Relaxed structures: Pa-3 PtP2(100) on I4/mmm Ba2ZnN2(001)

1 cell of PtP2(100) on 2 of Ba2ZnN2(001), with [001] along [1-10]; the film is strained by +2.6% and +2.6% in the plane and −0.8% along its normal. The learned potential PET-MAD placed the film on the substrate, for up to three pairs of terminations. DFT then relaxed up to 6 Å on each side of the interface, with the rest of the substrate held and the rest of the film rigid, and the same atoms of each slab alone.

The strained slab of Pa-3 PtP2(100) alone (32 P and 16 Pt atoms), relaxed in r2SCAN+rVV10:
48
Lattice="4.1458 4.1458 0 -4.1458 4.1458 0 0 0 34.56" pbc="T T F"
P 0.167 3.944 6.857
P 3.282 4.973 6.856
Pt 1.138 1.874 7.522
Pt 1.212 5.946 7.521
P -1.806 3.921 7.89
P -0.887 7.147 7.891
P 0.168 1.756 9.6
P 1.096 4.977 9.599
Pt -0.982 3.842 10.19
Pt 3.18 3.824 10.192
P -2.123 5.901 10.795
P 1.095 6.831 10.794
P -0.069 3.823 12.415
P 3.16 4.737 12.418
Pt 1.089 1.75 13.031
Pt 1.089 5.895 13.029
P -1.898 3.822 13.641
P -0.981 7.054 13.643
P 0.175 1.75 15.25
P 1.093 4.98 15.248
Pt -0.982 3.824 15.861
Pt 3.162 3.822 15.863
P -2.142 5.895 16.477
P 1.088 6.81 16.474
P -0.069 3.823 18.083
P 3.16 4.737 18.085
Pt 1.089 1.75 18.698
Pt 1.089 5.895 18.697
P -1.898 3.822 19.309
P -0.981 7.054 19.311
P 0.175 1.75 20.918
P 1.093 4.98 20.916
Pt -0.982 3.824 21.529
Pt 3.162 3.822 21.531
P -2.142 5.895 22.145
P 1.088 6.81 22.142
P -0.052 3.823 23.755
P 3.16 4.757 23.755
Pt 1.083 1.753 24.347
Pt 1.091 5.891 24.345
P -1.916 3.824 24.923
P -0.984 7.039 24.923
P 0.173 1.777 26.695
P 1.115 4.985 26.692
Pt 3.21 3.793 27.062
Pt -1.014 3.877 27.06
P -1.983 5.93 27.681
P 1.12 6.971 27.686
